Relaxed point defects in BaSm4SeSi3O12 (P-6)

Each is one defect in a periodic cell, named by the atoms that it adds and removes. Nearby atoms may have rearranged, and its site needn't be the most stable one. Unless it was free, the lattice is the bulk crystal's, which may come from another functional.

Se in place of one Si atom (Ba4O48Se5Si11Sm16, charge +1, atomic moments summing to 0.8 μB), loosely relaxed in r2SCAN:
84
Lattice="9.8661 0 0 4.933 8.5443 0 0 0 13.9241" pbc="T T T"
Si 6.125 0.373 0.017
O 4.616 1.043 0.007
O 6.641 3.474 0.009
Si 6.496 5.119 0.005
O 7.837 5.999 0.004
O 11.169 7.316 0.007
O 2.44 2.164 1.311
O 5.579 5.404 1.341
O 6.825 1.027 1.352
Se 9.879 0.043 1.704
Sm 4.846 2.858 1.694
Ba 9.89 5.738 1.705
O 9.129 3.129 2.092
O 12.635 6.278 2.207
O 7.953 7.748 2.206
O 3.878 1.449 3.481
Sm 1.446 2.068 3.482
O 6.335 2.834 3.48
Se 8.099 3.181 3.483
O 4.132 4.296 3.481
O 11.368 4.316 3.48
O 7.887 4.882 3.484
Si 12.695 5.259 3.48
Sm 6.139 6.431 3.481
O 10.271 7.752 3.48
Si 8.768 8.356 3.481
Sm 12.395 8.428 3.481
O 12.634 6.278 4.755
O 7.955 7.749 4.757
O 9.135 3.128 4.87
Se 9.879 0.043 5.255
Sm 4.846 2.858 5.267
Ba 9.891 5.739 5.257
O 6.823 1.028 5.61
O 5.579 5.404 5.622
O 2.44 2.165 5.651
Si 6.125 0.373 6.945
O 4.616 1.043 6.956
Sm 8.626 2.17 7.047
Si 2.18 3.081 6.994
O 6.643 3.474 6.952
O 10.608 3.783 6.978
O 3.524 4.04 6.998
Si 6.496 5.119 6.956
O 7.838 5.999 6.958
Sm 13.525 6.399 6.979
O 11.169 7.316 6.956
Sm 7.446 8.5 6.983
O 6.813 1.021 8.29
O 2.4 2.135 8.308
O 5.59 5.4 8.292
Sm 4.938 2.848 8.724
Ba 9.875 5.71 8.686
Se 4.943 8.54 8.664
O 8.986 3.008 9.168
O 12.644 6.286 9.164
O 7.977 7.807 9.162
O 4 1.478 10.443
Sm 1.234 2.119 10.443
O 6.59 2.732 10.443
Si 8.065 3.428 10.443
O 4.216 4.348 10.443
O 11.419 4.324 10.443
O 7.907 5.045 10.444
Si 12.739 5.279 10.443
Sm 6.163 6.423 10.442
O 10.281 7.727 10.442
Si 8.798 8.395 10.443
Sm 12.353 8.522 10.443
O 8.987 3.006 11.717
O 12.643 6.286 11.721
O 7.979 7.807 11.725
Sm 4.938 2.848 12.162
Ba 9.875 5.71 12.201
Se 4.943 8.541 12.222
O 6.813 1.02 12.595
O 2.399 2.135 12.578
O 5.589 5.401 12.594
Sm 8.624 2.173 13.839
Si 2.18 3.08 13.892
O 10.607 3.782 13.909
O 3.523 4.04 13.889
Sm 13.524 6.397 13.905
Sm 7.448 8.499 13.902

Ba in place of one O atom (Ba5O47Se4Si12Sm16, charge +2), loosely relaxed in r2SCAN:
84
Lattice="9.8661 0 0 4.933 8.5443 0 0 0 13.9241" pbc="T T T"
O 10.598 3.858 0.009
O 7.63 6.125 0.037
O 6.435 3.686 0.209
O 6.66 1.02 1.331
O 2.398 2.142 1.299
Se 9.722 0.182 1.469
Sm 4.835 2.599 1.712
Ba 9.74 5.692 1.684
O 8.916 3.075 2.154
O 12.781 6.256 2.156
Ba 5.73 6.003 2.278
O 7.684 7.821 2.805
O 11.373 4.303 3.343
O 10.311 7.701 3.288
Sm 1.209 2.072 3.393
O 4.143 4.208 3.39
Si 12.72 5.209 3.412
Sm 12.377 8.518 3.418
O 4.022 1.486 3.541
O 6.548 2.769 3.465
Si 8.052 3.386 3.491
O 7.922 5.024 3.608
Si 8.922 8.43 3.67
O 9 2.888 4.717
O 12.633 6.188 4.715
Sm 6.93 6.619 4.815
Sm 4.935 2.836 5.238
Ba 10.107 5.554 5.225
O 8.62 7.989 5.227
Se 4.965 8.49 5.191
O 6.74 0.984 5.535
O 2.388 2.158 5.662
O 5.475 5.214 5.814
Si 6.141 0.342 6.92
O 7.688 5.965 6.905
O 11.139 7.281 6.877
Sm 8.662 2.115 6.971
Si 2.151 3.102 6.979
O 10.549 3.737 6.993
O 3.463 4.067 6.994
Sm 13.456 6.389 6.976
O 4.708 1.151 7.113
O 6.685 3.372 7.089
Si 6.424 4.965 7.143
Sm 2.607 0.188 7.192
O 7.007 0.849 8.202
O 2.388 2.193 8.336
O 5.536 5.273 8.443
Ba 9.856 5.736 8.609
Se 5.004 8.481 8.572
Sm 4.854 2.872 8.771
O 12.598 6.257 9.12
O 8.998 2.804 9.204
O 8.067 7.788 9.16
O 7.951 4.998 10.191
Sm 6.28 6.5 10.305
Sm 7.433 0.015 10.356
Sm 11.013 2.166 10.443
O 6.568 2.652 10.372
Si 8.03 3.389 10.382
O 3.918 4.154 10.444
O 11.197 4.384 10.38
Si 12.588 5.237 10.392
O 3.999 1.448 10.456
O 10.314 7.708 10.468
Si 8.848 8.385 10.466
O 12.505 6.251 11.659
O 7.967 7.798 11.702
O 8.868 3.07 11.751
O 5.904 5.033 12.006
Sm 4.901 2.837 12.133
Se 14.744 8.481 12.09
Ba 9.729 5.682 12.176
O 6.763 1.048 12.615
O 2.303 2.165 12.583
Si 6.252 5.283 13.563
Sm 13.28 6.448 13.721
Sm 2.359 0.038 13.775
Si 6.027 0.348 13.895
O 4.509 0.986 13.872
Sm 8.46 2.318 13.898
Si 2.153 3.12 13.912
O 3.522 4.054 13.899
O 11.043 7.295 13.91

Ba in place of one O atom (Ba5O47Se4Si12Sm16, charge +4), loosely relaxed in r2SCAN:
84
Lattice="9.8661 0 0 4.933 8.5443 0 0 0 13.9241" pbc="T T T"
O 4.567 0.884 0
Si 2.265 3.085 0.075
O 3.702 3.942 0.148
O 6.792 1.002 1.278
O 2.372 2.057 1.35
Ba 5.968 5.376 1.667
Ba 9.89 5.654 1.714
Sm 4.791 2.363 1.813
Se 4.962 8.349 1.787
O 12.739 6.101 2.019
O 8.919 2.997 2.154
O 7.897 7.676 2.398
O 6.54 2.675 3.425
O 4.254 4.247 3.368
Si 12.799 5.228 3.382
O 10.347 7.767 3.359
Sm 11.081 2.116 3.533
Si 8.028 3.357 3.479
O 11.457 4.296 3.454
O 7.798 4.989 3.514
Si 8.85 8.339 3.541
O 3.859 1.42 3.551
Sm 12.424 8.53 3.552
Sm 6.529 6.672 4.451
O 12.717 6.307 4.617
O 8.966 2.957 4.74
O 8.281 7.874 4.998
Ba 10.001 5.617 5.208
Sm 4.865 2.869 5.255
Se 9.872 0.143 5.499
O 6.763 1.044 5.594
O 2.414 2.224 5.677
O 5.348 5.335 5.785
O 7.646 6.032 6.682
Si 6.111 0.382 6.94
O 11.149 7.317 6.89
O 4.621 1.089 7.032
Sm 8.542 2.337 7.032
Si 2.151 3.127 7.028
O 6.503 3.459 6.97
O 10.55 3.781 7.034
Si 6.387 5.085 7.049
Sm 13.437 6.446 6.972
Sm 2.532 0.12 7.123
O 3.463 4.106 7.07
O 6.841 0.987 8.274
O 2.413 2.17 8.341
O 5.647 5.447 8.436
Ba 9.834 5.793 8.617
Sm 4.885 2.831 8.745
Se 9.82 0.245 8.767
O 8.474 3.607 9.053
O 12.693 6.315 9.136
O 7.907 7.683 9.187
O 11.35 4.356 10.314
Sm 7.364 0.052 10.427
O 3.865 1.418 10.44
Si 12.711 5.254 10.365
Sm 5.997 6.665 10.374
O 10.22 7.728 10.446
Sm 1.358 2.148 10.549
O 6.509 2.568 10.497
Si 7.906 3.398 10.527
O 4.127 4.258 10.49
Si 8.722 8.338 10.458
O 7.487 4.905 11.243
O 9.039 2.891 11.565
O 12.574 6.274 11.638
O 7.845 7.781 11.707
Ba 9.996 5.681 12.141
Sm 4.83 2.699 12.182
Se 9.816 0.057 12.299
O 6.764 0.965 12.579
O 2.477 2.162 12.65
O 5.457 5.641 12.623
Si 6.923 5.037 12.819
O 6.746 3.592 13.562
Sm 13.328 6.442 13.732
O 7.839 5.981 13.768
Si 6.104 0.289 13.895
Sm 8.619 2.16 13.911
O 10.727 3.847 13.915
O 11.135 7.239 13.901
Sm 7.367 8.484 13.908

Ba in place of one O atom (Ba5O47Se4Si12Sm16, charge -2), loosely relaxed in r2SCAN:
84
Lattice="9.8661 0 0 4.933 8.5443 0 0 0 13.9241" pbc="T T T"
O 6.684 1.044 1.319
O 2.403 2.142 1.313
Se 9.705 0.303 1.541
Sm 4.877 2.752 1.652
Ba 9.816 5.718 1.678
O 8.909 3.16 2.171
O 12.796 6.281 2.195
Ba 5.722 6.166 2.339
O 7.935 7.873 2.344
Sm 11.006 2.142 3.404
O 4.116 4.206 3.425
O 11.362 4.366 3.384
O 10.356 7.685 3.365
Sm 12.415 8.527 3.399
O 4.106 1.492 3.461
O 6.558 2.882 3.479
Si 8.052 3.523 3.505
Si 12.733 5.24 3.455
Si 8.924 8.432 3.508
O 7.988 5.15 3.597
O 8.978 3.042 4.76
O 12.664 6.206 4.765
Sm 6.684 6.681 4.837
O 8.431 8.039 5.029
Sm 4.908 2.799 5.215
Ba 10.03 5.666 5.233
Se 9.775 0.166 5.254
O 6.735 1.009 5.573
O 2.432 2.217 5.636
O 5.439 5.127 5.837
O 7.841 5.693 6.858
O 11.158 7.302 6.928
Si 6.127 0.356 6.951
Sm 8.622 2.213 6.979
Si 2.16 3.109 6.985
O 10.574 3.776 6.965
Sm 3.71 6.419 6.998
Sm 2.482 0.132 7.139
O 4.649 1.082 7.077
O 6.576 3.318 7.101
O 3.483 4.053 7.082
Si 6.443 4.943 7.139
O 6.899 0.915 8.279
O 2.315 2.171 8.329
O 5.612 5.274 8.482
Ba 9.837 5.715 8.631
Se 9.841 0.004 8.676
Sm 4.862 2.793 8.748
O 8.96 3.013 9.136
O 12.599 6.23 9.117
O 7.982 7.752 9.168
O 3.979 1.392 10.436
O 6.564 2.734 10.4
Si 8.031 3.444 10.402
O 3.938 4.121 10.394
O 11.226 4.364 10.4
O 7.934 5.062 10.38
Si 12.619 5.21 10.385
Sm 6.202 6.484 10.427
O 10.269 7.669 10.441
Sm 12.363 8.487 10.423
Sm 10.973 2.13 10.455
Si 8.79 8.33 10.467
O 12.592 6.234 11.646
O 8.944 3.026 11.685
O 7.958 7.743 11.737
Sm 4.877 2.8 12.13
Se 14.747 8.537 12.132
O 5.609 5.155 12.187
Ba 9.842 5.687 12.211
O 6.781 0.967 12.548
O 2.272 2.062 12.572
Si 6.298 5.131 13.708
Sm 3.694 6.374 13.748
O 4.547 0.96 13.837
O 6.455 3.41 13.793
O 3.461 3.984 13.796
Si 6.073 0.337 13.886
Sm 8.496 2.352 13.876
Si 2.128 3.031 13.883
O 10.57 3.761 13.913
O 7.848 5.666 13.884
O 11.154 7.289 13.921
Sm 7.295 8.466 13.913

Ba in place of one O atom (Ba5O47Se4Si12Sm16, charge -4), loosely relaxed in r2SCAN:
84
Lattice="9.8661 0 0 4.933 8.5443 0 0 0 13.9241" pbc="T T T"
O 10.529 3.715 0.045
Si 6.17 0.303 0.148
Si 2.136 3.1 0.077
Sm 3.925 6.344 0.088
O 11.323 7.255 0.132
Sm 2.476 0.065 0.157
O 6.352 3.092 0.232
O 4.667 0.949 0.325
O 3.384 4.096 0.278
Si 6.547 4.801 0.337
O 2.356 2.132 1.398
O 6.938 0.895 1.456
Ba 9.542 5.75 1.561
Se 9.83 0.14 1.674
O 5.522 5.003 1.675
Sm 4.781 2.758 1.867
O 8.893 3.055 2.208
O 12.926 6.333 2.369
O 7.849 7.819 2.385
O 11.204 4.459 3.305
Sm 6.12 6.478 3.334
Sm 10.961 2.2 3.44
O 10.252 7.627 3.439
O 6.538 2.778 3.547
Si 7.998 3.476 3.493
O 7.879 5.095 3.533
Si 12.623 5.232 3.516
Sm 12.38 8.435 3.455
O 4.02 1.375 3.603
O 3.867 4.069 3.624
Si 8.792 8.321 3.605
O 8.986 3.063 4.73
O 12.498 6.172 4.842
O 8.066 7.755 4.935
Sm 4.88 2.794 5.219
Se 14.779 8.531 5.16
Ba 9.86 5.712 5.254
O 5.587 5.362 5.415
O 6.785 0.909 5.581
O 2.237 2.114 5.591
O 6.651 3.452 6.727
O 3.474 4.007 6.825
Si 6.455 5.115 6.774
Sm 8.606 2.285 6.869
Si 2.136 3.077 6.907
Sm 3.737 6.418 6.866
Si 6.127 0.34 6.962
O 4.612 0.997 6.981
O 10.588 3.832 6.964
O 7.875 5.82 7.011
Sm 7.312 8.503 6.981
O 11.193 7.291 7.083
O 5.394 5.045 8.032
O 6.828 1.121 8.22
O 2.398 2.168 8.237
Se 9.759 0.375 8.556
Sm 5.014 2.828 8.628
Ba 9.791 5.738 8.733
O 8.983 3.164 9.068
O 13.128 6.423 9.299
O 7.905 7.878 9.422
Sm 5.831 6.567 9.576
O 7.528 4.987 10.117
O 4.004 1.653 10.243
O 11.586 4.433 10.246
O 10.432 7.871 10.152
Si 8.021 3.466 10.345
Si 4.056 0.043 10.438
Sm 7.526 0.193 10.432
Sm 1.288 2.192 10.361
O 4.382 4.311 10.438
O 6.68 2.524 10.461
Si 3.096 5.29 10.467
O 9.005 3.188 11.62
O 12.798 6.148 11.833
Se 5.054 8.542 12.039
O 8.783 8.487 12.015
Ba 7.366 6.489 12.202
Sm 4.919 2.737 12.265
Ba 10.332 5.726 12.266
O 2.472 2.359 12.571
O 6.787 0.939 12.67
O 5.459 4.944 12.924
Sm 8.521 2.369 13.922

Ba in place of one O atom (Ba5O47Se4Si12Sm16, charge +3, atomic moments summing to 0.6 μB), loosely relaxed in r2SCAN:
84
Lattice="9.8661 0 0 4.933 8.5443 0 0 0 13.9241" pbc="T T T"
Sm 7.368 8.476 0.036
Si 2.277 3.092 0.08
O 3.713 3.953 0.112
O 6.808 1.009 1.27
O 2.384 2.095 1.375
Ba 5.979 5.387 1.486
Ba 9.908 5.668 1.729
Sm 4.821 2.4 1.836
Se 4.95 8.4 1.934
O 12.737 6.045 1.981
O 8.861 3.09 2.124
O 7.996 7.709 2.251
O 4.286 4.262 3.405
Si 12.831 5.246 3.386
O 6.571 2.567 3.492
Si 7.987 3.395 3.474
O 11.477 4.33 3.516
O 7.681 5.007 3.531
O 10.331 7.753 3.457
Si 8.816 8.33 3.513
Sm 7.451 0.077 3.604
O 3.865 1.414 3.58
Sm 11.098 2.147 3.579
Sm 6.258 6.706 4.292
O 12.81 6.355 4.596
O 8.97 3 4.715
O 8.103 7.826 4.892
Ba 9.913 5.65 5.208
Sm 4.87 2.862 5.26
Se 9.832 0.194 5.548
O 6.774 1.065 5.656
O 2.421 2.208 5.676
O 5.388 5.382 5.829
O 7.748 5.978 6.834
O 11.154 7.304 6.893
Si 6.1 0.367 6.968
O 4.595 1.041 7.015
Sm 8.531 2.353 7.034
Si 2.149 3.107 7.025
O 6.49 3.468 6.991
O 10.559 3.784 7.014
Sm 13.446 6.432 6.986
Sm 2.511 0.053 7.077
O 3.469 4.083 7.064
Si 6.426 5.104 7.081
O 6.791 0.983 8.315
O 2.4 2.142 8.332
O 5.628 5.462 8.446
Ba 9.845 5.781 8.636
Sm 4.879 2.809 8.74
Se 9.797 0.249 8.801
O 8.51 3.569 9.041
O 12.677 6.292 9.137
O 7.908 7.691 9.182
O 11.362 4.327 10.322
Sm 7.361 0.045 10.45
O 3.868 1.415 10.436
Si 12.718 5.232 10.365
Sm 6.001 6.68 10.376
O 6.522 2.567 10.49
Si 7.927 3.382 10.512
O 4.128 4.232 10.479
O 10.213 7.723 10.462
Si 8.715 8.335 10.459
Sm 1.372 2.119 10.564
O 7.529 4.912 11.174
O 9.054 2.885 11.563
O 12.594 6.256 11.636
O 7.82 7.803 11.703
Ba 10.028 5.673 12.14
Sm 4.837 2.678 12.187
Se 9.815 0.061 12.349
O 6.76 0.947 12.566
O 5.496 5.638 12.555
O 2.475 2.159 12.66
Si 6.959 5.015 12.755
O 6.774 3.549 13.451
O 7.908 5.925 13.702
Sm 13.353 6.451 13.736
Si 6.107 0.292 13.896
O 4.576 0.892 13.916
Sm 8.628 2.176 13.919
O 10.733 3.848 13.92
O 11.152 7.242 13.905

Ba in place of one O atom (Ba5O47Se4Si12Sm16, charge +1, atomic moments summing to 0.6 μB), loosely relaxed in r2SCAN:
84
Lattice="9.8661 0 0 4.933 8.5443 0 0 0 13.9241" pbc="T T T"
O 10.597 3.845 0.005
O 7.636 6.113 0.036
O 6.456 3.658 0.18
O 6.67 1.028 1.324
O 2.391 2.14 1.301
Se 9.718 0.172 1.467
Sm 4.841 2.612 1.711
Ba 9.737 5.687 1.686
O 8.917 3.058 2.173
O 12.767 6.245 2.15
Ba 5.737 6.002 2.332
O 7.687 7.858 2.754
O 10.308 7.685 3.276
Sm 11.042 2.083 3.405
O 4.118 4.2 3.379
O 11.352 4.31 3.351
Si 12.703 5.206 3.414
Sm 12.374 8.503 3.412
O 4.057 1.482 3.521
O 6.54 2.831 3.459
Si 8.054 3.43 3.505
O 7.965 5.062 3.597
Si 8.922 8.425 3.65
O 8.987 2.935 4.742
O 12.644 6.188 4.712
Sm 6.852 6.701 4.848
Se 9.795 0.045 5.2
Sm 4.927 2.82 5.238
Ba 10.06 5.584 5.231
O 8.625 8.009 5.206
O 6.713 0.987 5.518
O 2.406 2.175 5.646
O 5.48 5.197 5.806
Si 6.141 0.343 6.914
O 7.798 5.793 6.876
O 11.167 7.283 6.885
Sm 8.656 2.151 6.977
Si 2.154 3.102 6.975
O 10.555 3.742 6.983
O 3.469 4.064 7.009
Sm 13.5 6.393 6.972
O 4.701 1.132 7.114
O 6.623 3.322 7.08
Si 6.453 4.932 7.118
Sm 2.588 0.158 7.178
O 6.997 0.86 8.204
O 2.367 2.201 8.339
O 5.575 5.272 8.427
Ba 9.867 5.733 8.609
Se 4.983 8.499 8.596
Sm 4.848 2.854 8.752
O 12.612 6.254 9.125
O 9.002 2.837 9.211
O 8.051 7.769 9.172
O 7.958 5.01 10.226
Sm 7.439 0.007 10.344
Sm 6.269 6.489 10.301
Sm 11.017 2.157 10.429
O 6.57 2.664 10.372
Si 8.032 3.399 10.396
O 3.935 4.156 10.437
O 11.212 4.376 10.389
Si 12.6 5.232 10.393
O 3.997 1.441 10.453
O 10.313 7.705 10.463
Si 8.841 8.376 10.466
O 12.515 6.243 11.664
O 7.976 7.797 11.717
O 8.867 3.067 11.762
O 5.881 5.045 12.024
Sm 4.91 2.836 12.126
Se 14.748 8.48 12.097
Ba 9.742 5.682 12.179
O 6.76 1.045 12.604
O 2.306 2.153 12.582
Si 6.252 5.272 13.586
Sm 13.298 6.433 13.735
Sm 2.368 0.027 13.802
Si 6.034 0.35 13.892
O 4.514 0.987 13.877
Sm 8.467 2.309 13.907
Si 2.151 3.107 13.909
O 3.52 4.043 13.891
O 11.056 7.298 13.908

Ba in place of one O atom (Ba5O47Se4Si12Sm16, charge -1, atomic moments summing to 0.6 μB), loosely relaxed in r2SCAN:
84
Lattice="9.8661 0 0 4.933 8.5443 0 0 0 13.9241" pbc="T T T"
O 11.138 7.279 0
O 6.689 1.036 1.315
O 2.413 2.142 1.311
Se 9.718 0.296 1.551
Sm 4.899 2.732 1.661
Ba 9.794 5.711 1.679
O 8.899 3.162 2.145
O 12.807 6.276 2.175
Ba 5.736 6.147 2.341
O 7.914 7.867 2.396
Sm 11.03 2.136 3.406
O 4.129 4.213 3.421
O 11.368 4.362 3.368
Si 12.736 5.236 3.436
O 10.364 7.677 3.354
Sm 12.416 8.523 3.406
O 4.117 1.493 3.47
O 6.565 2.872 3.481
Si 8.063 3.503 3.496
Si 8.94 8.432 3.524
O 8.004 5.131 3.617
O 8.998 3 4.736
O 12.672 6.215 4.742
Sm 6.73 6.676 4.826
O 8.465 8.026 5.047
Sm 4.916 2.813 5.213
Ba 10.05 5.643 5.233
Se 9.81 0.127 5.263
O 6.745 1.008 5.573
O 2.434 2.214 5.635
O 5.434 5.189 5.866
Si 6.127 0.357 6.946
O 7.801 5.775 6.878
O 11.152 7.299 6.918
Sm 8.627 2.191 6.972
Si 2.155 3.106 6.983
O 10.565 3.765 6.966
Sm 13.514 6.409 6.994
Sm 2.52 0.137 7.145
O 4.659 1.1 7.074
O 6.595 3.333 7.089
O 3.472 4.06 7.075
Si 6.442 4.947 7.153
O 6.91 0.906 8.271
O 2.32 2.169 8.327
O 5.609 5.28 8.488
Ba 9.825 5.71 8.628
Se 4.923 8.52 8.664
Sm 4.86 2.805 8.751
O 8.959 2.976 9.14
O 12.579 6.225 9.106
O 7.99 7.753 9.167
O 3.99 1.395 10.431
O 6.561 2.719 10.401
Si 8.03 3.426 10.4
O 3.919 4.121 10.398
O 11.206 4.369 10.403
O 7.931 5.045 10.372
Si 12.6 5.213 10.38
Sm 6.213 6.486 10.425
O 10.268 7.659 10.446
Sm 12.347 8.498 10.419
Sm 10.984 2.14 10.458
Si 8.796 8.333 10.465
O 12.565 6.249 11.633
O 8.943 3.01 11.685
O 7.949 7.758 11.73
Sm 4.871 2.802 12.125
O 5.606 5.173 12.189
Ba 9.802 5.682 12.217
Se 14.748 8.529 12.152
O 6.781 0.954 12.553
O 2.29 2.08 12.572
Si 6.272 5.12 13.709
Sm 13.482 6.378 13.726
O 4.545 0.963 13.843
O 6.487 3.424 13.779
O 3.471 4 13.813
Si 6.067 0.331 13.888
Sm 8.51 2.31 13.867
Si 2.135 3.043 13.889
O 10.573 3.77 13.912
O 7.754 5.827 13.919
Sm 7.306 8.477 13.913

Ba in place of one O atom (Ba5O47Se4Si12Sm16, charge -3, atomic moments summing to 0.5 μB), loosely relaxed in r2SCAN:
84
Lattice="9.8661 0 0 4.933 8.5443 0 0 0 13.9241" pbc="T T T"
Sm 8.532 2.357 0.011
O 10.535 3.73 0.029
Si 6.166 0.324 0.137
Si 2.139 3.11 0.082
Sm 3.899 6.362 0.094
O 11.281 7.274 0.095
Sm 2.491 0.107 0.157
O 4.669 0.999 0.293
O 6.402 3.145 0.279
O 3.387 4.101 0.268
Si 6.519 4.854 0.382
O 2.339 2.138 1.402
O 6.933 0.887 1.454
Ba 9.61 5.741 1.579
Se 9.836 0.136 1.687
O 5.489 5.052 1.703
Sm 4.781 2.782 1.875
O 8.895 3.061 2.2
O 12.835 6.319 2.331
O 7.885 7.816 2.328
O 11.177 4.452 3.339
Sm 6.152 6.506 3.368
Sm 10.96 2.198 3.47
O 6.53 2.791 3.544
Si 7.997 3.477 3.486
O 7.893 5.097 3.524
Si 12.599 5.232 3.509
O 10.247 7.625 3.453
Sm 12.369 8.429 3.46
O 4.007 1.377 3.589
O 3.84 4.067 3.625
Si 8.789 8.322 3.579
O 8.979 3.052 4.724
O 12.495 6.193 4.822
O 8.018 7.75 4.885
Sm 4.867 2.779 5.216
Se 14.767 8.532 5.181
Ba 9.844 5.716 5.27
O 5.593 5.376 5.415
O 6.774 0.902 5.576
O 2.242 2.091 5.612
O 6.658 3.435 6.724
O 3.47 4.01 6.805
Si 6.453 5.076 6.761
Sm 8.614 2.265 6.864
Si 2.141 3.075 6.914
Sm 3.711 6.406 6.854
Si 6.127 0.33 6.961
O 4.609 0.98 6.984
O 10.587 3.819 6.963
O 7.822 5.867 7.024
Sm 7.318 8.507 6.97
O 11.197 7.279 7.082
O 5.384 5.052 8.006
O 6.833 1.107 8.219
O 2.434 2.182 8.253
Se 9.783 0.393 8.572
Sm 5.009 2.813 8.647
Ba 9.793 5.724 8.72
O 9.018 3.145 9.087
O 13.156 6.424 9.283
O 7.91 7.868 9.443
Sm 5.856 6.583 9.518
O 7.506 4.958 10.042
O 10.437 7.853 10.168
O 4.009 1.631 10.301
Si 8.018 3.451 10.33
O 11.61 4.44 10.253
Sm 7.538 0.175 10.433
Sm 1.319 2.195 10.36
O 4.398 4.304 10.442
Si 4.062 0.018 10.469
O 6.681 2.505 10.453
Si 3.124 5.299 10.459
O 8.953 3.262 11.657
O 12.822 6.176 11.816
O 8.768 8.376 12.041
Se 0.143 0.011 12.062
Ba 7.353 6.372 12.133
Ba 10.371 5.729 12.23
Sm 4.946 2.756 12.286
O 2.476 2.312 12.607
O 6.799 0.974 12.675
O 5.445 4.949 12.952

Ba in place of one Se atom (Ba5O48Se3Si12Sm16, charge +2, atomic moments summing to 1.3 μB), loosely relaxed in r2SCAN:
84
Lattice="9.8661 0 0 4.933 8.5443 0 0 0 13.9241" pbc="T T T"
Si 6.223 0.349 0.027
Si 2.127 2.973 0.026
Si 6.448 5.215 0.024
O 4.742 1.077 0.23
O 6.57 3.568 0.217
O 3.501 3.889 0.229
O 7.165 0.841 1.27
O 2.07 1.91 1.265
O 5.555 5.771 1.275
Ba 9.864 5.694 1.645
Sm 4.944 2.845 1.829
Ba 4.931 8.534 1.768
O 9.092 2.734 2.227
O 12.82 6.496 2.231
O 7.692 7.846 2.231
O 11.504 4.432 3.297
O 7.955 4.898 3.306
O 10.139 7.739 3.294
Si 8.143 3.284 3.442
Si 12.812 5.394 3.441
Si 8.653 8.391 3.44
O 3.883 1.488 3.473
O 6.641 2.603 3.477
O 4.287 4.432 3.478
Sm 7.226 0.026 3.66
Sm 1.352 2.265 3.651
Sm 6.233 6.236 3.655
O 9.033 3.024 4.779
O 12.59 6.288 4.783
O 7.994 7.754 4.784
Se 4.937 8.537 5.085
Ba 9.869 5.691 5.187
Sm 4.934 2.843 5.295
O 6.756 1.061 5.688
O 2.477 2.157 5.685
O 5.569 5.312 5.684
O 10.64 3.799 6.912
O 7.839 5.974 6.91
O 11.121 7.311 6.912
Si 6.085 0.358 7.019
O 4.599 1.069 7.02
Sm 8.634 2.19 6.967
Si 2.204 3.089 7.017
O 6.648 3.446 7.022
O 3.564 4.018 7.02
Si 6.512 5.088 7.017
Sm 13.516 6.375 6.965
Sm 7.449 8.509 6.964
O 6.812 0.974 8.34
O 2.367 2.148 8.337
O 5.613 5.413 8.335
Ba 9.868 5.692 8.63
Se 4.93 8.538 8.69
Sm 4.935 2.843 8.753
O 8.961 3.027 9.079
O 12.621 6.224 9.068
O 8.025 7.809 9.068
O 4.005 1.468 10.446
O 6.591 2.723 10.449
Si 8.059 3.427 10.366
O 4.207 4.336 10.449
O 11.416 4.299 10.408
O 7.883 5.042 10.399
Si 12.73 5.256 10.363
O 10.296 7.729 10.407
Si 8.811 8.39 10.362
Sm 7.408 0.02 10.457
Sm 1.245 2.113 10.453
Sm 6.148 6.401 10.454
O 9.015 2.993 11.618
O 12.632 6.311 11.608
O 7.947 7.781 11.608
Ba 9.864 5.694 12.092
Sm 4.932 2.843 12.203
Se 14.794 8.543 12.497
O 6.751 1.09 12.58
O 2.502 2.143 12.58
O 5.536 5.306 12.584
Sm 8.564 2.391 13.79
O 10.628 3.816 13.839
O 7.854 5.985 13.836
Sm 13.373 6.213 13.788
O 11.116 7.291 13.839
Sm 7.657 8.474 13.784

Ba in place of one Se atom (Ba5O48Se3Si12Sm16, charge +4), loosely relaxed in r2SCAN:
84
Lattice="9.8661 0 0 4.933 8.5443 0 0 0 13.9241" pbc="T T T"
Si 6.274 0.331 0.025
Si 2.09 2.939 0.023
Si 6.436 5.262 0.022
O 4.79 1.054 0.276
O 6.559 3.616 0.264
O 3.458 3.862 0.273
O 7.276 0.798 1.237
O 1.992 1.837 1.234
O 5.533 5.885 1.242
Ba 9.862 5.69 1.637
Ba 9.863 0 1.73
Sm 4.937 2.845 1.848
O 9.121 2.631 2.252
O 12.903 6.583 2.265
O 7.575 7.876 2.266
O 11.56 4.457 3.249
O 10.089 7.776 3.244
O 7.949 4.841 3.27
Si 8.159 3.23 3.445
Si 12.852 5.439 3.446
Si 8.595 8.406 3.445
O 3.822 1.508 3.465
O 6.654 2.544 3.465
O 4.332 4.477 3.469
Sm 7.149 0.021 3.693
Sm 1.383 2.334 3.689
Sm 6.271 6.173 3.686
O 9.055 3.031 4.785
O 12.567 6.3 4.793
O 7.997 7.733 4.797
Se 4.933 8.53 4.975
Ba 9.866 5.69 5.196
Sm 4.936 2.848 5.328
O 6.75 1.046 5.684
O 2.466 2.172 5.682
O 5.584 5.316 5.682
O 10.637 3.803 6.917
O 7.844 5.977 6.918
O 11.117 7.307 6.917
Si 6.079 0.353 7.024
O 4.593 1.066 7.011
Sm 8.636 2.2 6.982
Si 2.201 3.098 7.023
O 6.651 3.445 7.014
O 3.564 4.027 7.011
Si 6.52 5.088 7.023
Sm 13.506 6.374 6.981
Sm 7.448 8.504 6.979
O 6.805 0.981 8.339
O 2.38 2.153 8.336
O 5.61 5.406 8.334
Ba 9.868 5.69 8.632
Sm 4.937 2.844 8.743
Se 4.931 8.532 8.665
O 8.972 3.018 9.092
O 12.625 6.241 9.086
O 8.011 7.804 9.085
Sm 7.401 0.035 10.425
O 3.991 1.481 10.444
Sm 1.264 2.105 10.419
O 6.588 2.703 10.447
Si 8.051 3.418 10.364
O 4.226 4.341 10.447
O 11.433 4.289 10.413
O 7.869 5.033 10.406
Si 12.742 5.252 10.363
Sm 6.138 6.391 10.422
O 10.296 7.747 10.411
Si 8.81 8.401 10.362
O 8.998 2.986 11.629
O 12.647 6.293 11.625
O 7.956 7.8 11.624
Ba 9.865 5.695 12.077
Sm 4.938 2.844 12.176
O 6.766 1.103 12.586
O 2.514 2.122 12.587
O 5.512 5.307 12.59
Se 4.936 8.537 12.579
Sm 7.751 8.478 13.75
Sm 8.512 2.46 13.756
O 10.602 3.799 13.842
O 7.855 6.01 13.844
Sm 13.333 6.133 13.754
O 11.137 7.272 13.847
